Relaxed structures: Fm-3m Ir(111) on Pm-3n V3Si(100)

10 cells of Ir(111) on 3 of V3Si(100), with [1-21] along [010]; the film is strained by +3.5% and −0.4% in the plane and −0.6% along its normal. The learned potential PET-MAD placed the film on the substrate, for up to three pairs of terminations. DFT then relaxed up to 6 Å on each side of the interface, with the rest of the substrate held and the rest of the film rigid, and the same atoms of each slab alone.

The interface (Ir60Si15V45), relaxed in r2SCAN+rVV10:
120
Lattice="4.6735 0 0 0 14.0204 0 0 0 38.4" pbc="T T F"
V 4.671 2.335 7.603
V 4.671 7.009 7.603
V 4.671 11.682 7.603
Si 4.673 0.001 8.694
V 2.336 1.22 8.745
V 2.337 3.453 8.735
Si 4.673 4.674 8.694
V 2.336 5.894 8.745
V 2.337 8.127 8.735
Si 4.673 9.348 8.694
V 2.336 10.567 8.745
V 2.337 12.8 8.735
V 0.002 2.338 9.74
V 0.002 7.012 9.74
V 0.002 11.685 9.74
V 1.18 0.002 11.012
V 3.498 0.002 11.012
Si 2.338 2.34 11.04
V 1.18 4.676 11.012
V 3.498 4.676 11.012
Si 2.338 7.013 11.04
V 1.18 9.349 11.012
V 3.498 9.349 11.012
Si 2.338 11.686 11.04
V 0.002 2.337 12.177
V 0.002 7.01 12.177
V 0.002 11.684 12.177
V 2.342 1.157 13.326
V 2.319 3.504 13.317
Si 4.653 4.674 13.327
V 2.318 5.845 13.318
V 2.342 8.192 13.325
Si 0.009 9.361 13.348
V 2.348 10.525 13.344
V 2.348 12.845 13.343
Si 0.009 14.008 13.348
V 4.657 2.333 14.505
V 4.657 7.017 14.504
V 0.013 11.685 14.565
Si 2.313 2.337 15.586
V 3.418 4.675 15.624
Si 2.314 7.012 15.586
Si 2.353 11.685 15.627
V 3.538 0.01 15.699
V 1.096 4.675 15.676
V 3.539 9.34 15.7
V 1.208 9.358 15.678
V 1.207 14.011 15.678
V 4.611 2.363 16.962
V 4.613 6.986 16.962
V 0.143 11.685 17.185
V 2.401 1.208 17.845
V 2.14 3.534 17.801
V 2.14 5.816 17.801
V 2.404 8.142 17.844
Si 0.087 0.092 17.939
Si 4.459 4.676 17.929
Si 0.09 9.257 17.94
V 2.449 10.484 17.857
V 2.447 12.886 17.858
Ir 1.098 1.907 19.846
Ir 3.489 3.201 19.83
Ir 3.489 6.158 19.83
Ir 1.099 7.451 19.846
Ir 1.081 10.319 19.909
Ir 3.481 11.689 19.859
Ir 1.081 13.06 19.91
Ir 3.456 0.431 19.97
Ir 1.114 4.679 19.954
Ir 3.455 8.926 19.97
Ir 0.382 0.49 22.145
Ir 2.7 1.895 22.113
Ir 2.73 4.679 22.101
Ir 2.7 7.462 22.113
Ir 0.382 8.868 22.144
Ir 2.692 10.303 22.127
Ir 2.692 13.076 22.127
Ir 0.375 3.276 22.156
Ir 0.375 6.082 22.155
Ir 0.377 11.689 22.157
Ir 1.948 0.471 24.318
Ir 4.277 1.872 24.316
Ir 1.948 3.284 24.313
Ir 4.284 4.679 24.316
Ir 1.948 6.074 24.313
Ir 4.277 7.486 24.316
Ir 1.948 8.886 24.317
Ir 4.275 10.279 24.316
Ir 1.944 11.689 24.326
Ir 4.275 13.099 24.316
Ir 3.512 0.473 26.519
Ir 1.175 1.875 26.519
Ir 3.512 3.277 26.519
Ir 1.175 4.679 26.519
Ir 3.512 6.081 26.519
Ir 1.175 7.483 26.519
Ir 3.512 8.885 26.519
Ir 1.175 10.287 26.519
Ir 3.512 11.69 26.519
Ir 1.175 13.091 26.519
Ir 0.415 0.472 28.705
Ir 2.751 1.874 28.705
Ir 0.415 3.276 28.705
Ir 2.751 4.678 28.705
Ir 0.415 6.081 28.705
Ir 2.751 7.483 28.705
Ir 0.415 8.885 28.705
Ir 2.751 10.287 28.705
Ir 0.415 11.689 28.705
Ir 2.751 13.091 28.705
Ir 1.989 0.47 30.844
Ir 4.326 1.872 30.844
Ir 1.989 3.274 30.844
Ir 4.326 4.676 30.844
Ir 1.989 6.078 30.844
Ir 4.326 7.48 30.844
Ir 1.989 8.882 30.844
Ir 4.326 10.284 30.844
Ir 1.989 11.686 30.844
Ir 4.326 13.088 30.844

The strained slab of Fm-3m Ir(111) alone (Ir60), relaxed in r2SCAN+rVV10:
60
Lattice="4.6735 0 0 0 14.0204 0 0 0 24" pbc="T T F"
Ir 3.445 0.473 6.574
Ir 1.108 1.875 6.574
Ir 3.445 3.277 6.574
Ir 1.108 4.679 6.574
Ir 3.445 6.081 6.574
Ir 1.108 7.483 6.574
Ir 3.445 8.885 6.574
Ir 1.108 10.287 6.574
Ir 3.445 11.689 6.574
Ir 1.108 13.091 6.574
Ir 0.359 0.473 8.719
Ir 2.696 1.875 8.719
Ir 0.359 3.277 8.719
Ir 2.696 4.679 8.719
Ir 0.359 6.081 8.719
Ir 2.696 7.483 8.719
Ir 0.359 8.885 8.719
Ir 2.696 10.287 8.719
Ir 0.359 11.689 8.719
Ir 2.696 13.091 8.719
Ir 1.933 0.473 10.906
Ir 4.269 1.875 10.906
Ir 1.933 3.277 10.906
Ir 4.269 4.679 10.906
Ir 1.933 6.081 10.906
Ir 4.269 7.483 10.906
Ir 1.933 8.885 10.906
Ir 4.269 10.287 10.906
Ir 1.933 11.69 10.906
Ir 4.269 13.091 10.906
Ir 3.495 0.474 13.112
Ir 1.159 1.876 13.112
Ir 3.495 3.278 13.112
Ir 1.159 4.68 13.112
Ir 3.495 6.082 13.112
Ir 1.159 7.484 13.112
Ir 3.495 8.886 13.112
Ir 1.159 10.288 13.112
Ir 3.495 11.69 13.112
Ir 1.159 13.092 13.112
Ir 0.398 0.473 15.298
Ir 2.735 1.875 15.298
Ir 0.398 3.277 15.298
Ir 2.735 4.679 15.298
Ir 0.398 6.082 15.298
Ir 2.735 7.483 15.298
Ir 0.398 8.886 15.298
Ir 2.735 10.288 15.298
Ir 0.398 11.69 15.298
Ir 2.735 13.092 15.298
Ir 1.973 0.471 17.436
Ir 4.309 1.873 17.436
Ir 1.973 3.275 17.436
Ir 4.309 4.677 17.436
Ir 1.973 6.079 17.436
Ir 4.309 7.481 17.436
Ir 1.973 8.883 17.436
Ir 4.309 10.285 17.436
Ir 1.973 11.687 17.436
Ir 4.309 13.089 17.436

The interface (Ir60Si15V45), relaxed in r2SCAN+rVV10:
120
Lattice="4.6735 0 0 0 14.0204 0 0 0 35.84" pbc="T T F"
Si 2.333 2.335 6.56
V 1.043 4.669 6.579
V 3.626 4.669 6.581
Si 2.333 7.008 6.56
V 1.043 9.342 6.579
V 3.626 9.343 6.581
Si 2.333 11.682 6.56
V 1.043 14.016 6.579
V 3.626 14.016 6.581
V 4.672 2.336 7.542
V 4.672 7.01 7.542
V 4.672 11.683 7.542
V 2.332 1.154 8.83
V 2.335 3.516 8.827
V 2.332 5.828 8.83
V 2.335 8.189 8.827
V 2.332 10.501 8.83
V 2.335 12.863 8.827
Si 4.671 4.672 8.858
Si 4.671 9.345 8.858
Si 4.671 14.019 8.858
V 0.001 2.336 9.954
V 0.001 7.009 9.954
V 0.001 11.683 9.954
V 1.168 0 11.133
V 3.505 0 11.133
Si 2.337 2.337 11.133
V 1.168 4.673 11.133
V 3.505 4.673 11.133
Si 2.337 7.01 11.133
V 1.168 9.347 11.133
V 3.505 9.347 11.133
Si 2.337 11.684 11.133
V 4.672 2.332 12.268
V 0.006 7.049 12.321
V 4.667 11.651 12.328
V 2.316 1.127 13.386
V 2.343 3.56 13.376
Si 0.014 4.727 13.436
Si 4.643 13.981 13.429
V 2.357 5.907 13.498
V 2.332 8.199 13.506
Si 4.661 9.359 13.544
V 2.302 12.773 13.498
V 2.318 10.52 13.55
V 4.656 2.351 14.553
V 0.03 7.037 14.766
V 4.616 11.657 14.818
Si 2.305 2.379 15.5
V 1.234 4.74 15.734
V 3.578 4.703 15.75
V 1.093 13.945 15.718
V 3.458 13.962 15.73
Si 2.365 7.075 15.78
V 1.126 9.346 15.944
V 3.475 9.364 15.941
Si 2.275 11.675 15.875
V 4.58 2.398 16.848
V 0.082 7.048 17.223
V 4.572 11.672 17.294
Ir 2.234 1.335 17.563
Ir 2.631 5.732 17.809
Ir 4.569 0.075 18.019
Ir 0.299 4.671 18.13
Ir 2.228 10.581 18.092
Ir 2.171 8.083 18.338
Ir 4.577 9.336 18.319
Ir 2.26 13.029 18.402
Ir 2.766 3.413 18.671
Ir 0.434 2.29 19.188
Ir 1.319 6.535 20.414
Ir 3.681 7.883 20.545
Ir 1.419 0.484 20.623
Ir 3.689 5.169 20.563
Ir 1.354 9.237 20.566
Ir 3.701 10.577 20.568
Ir 1.341 11.906 20.564
Ir 3.718 13.318 20.58
Ir 1.367 3.952 20.786
Ir 3.347 2.21 20.881
Ir 2.905 0.667 22.834
Ir 0.56 2.183 22.753
Ir 2.892 6.465 22.783
Ir 0.567 7.843 22.768
Ir 2.897 9.215 22.792
Ir 0.556 10.585 22.81
Ir 2.901 11.964 22.809
Ir 0.561 13.342 22.809
Ir 2.895 3.711 22.884
Ir 0.524 5.098 22.861
Ir 4.462 0.809 25.013
Ir 2.125 2.211 25.013
Ir 4.462 3.613 25.013
Ir 2.125 5.015 25.013
Ir 4.462 6.417 25.013
Ir 2.125 7.819 25.013
Ir 4.462 9.221 25.013
Ir 2.125 10.623 25.013
Ir 4.462 12.025 25.013
Ir 2.125 13.427 25.013
Ir 1.365 0.808 27.198
Ir 3.702 2.21 27.198
Ir 1.365 3.612 27.198
Ir 3.702 5.014 27.198
Ir 1.365 6.416 27.198
Ir 3.702 7.818 27.198
Ir 1.365 9.22 27.198
Ir 3.702 10.622 27.198
Ir 1.365 12.024 27.198
Ir 3.702 13.426 27.198
Ir 2.939 0.806 29.337
Ir 0.603 2.208 29.337
Ir 2.939 3.61 29.337
Ir 0.603 5.012 29.337
Ir 2.939 6.414 29.337
Ir 0.603 7.816 29.337
Ir 2.939 9.218 29.337
Ir 0.603 10.62 29.337
Ir 2.939 12.022 29.337
Ir 0.603 13.424 29.337
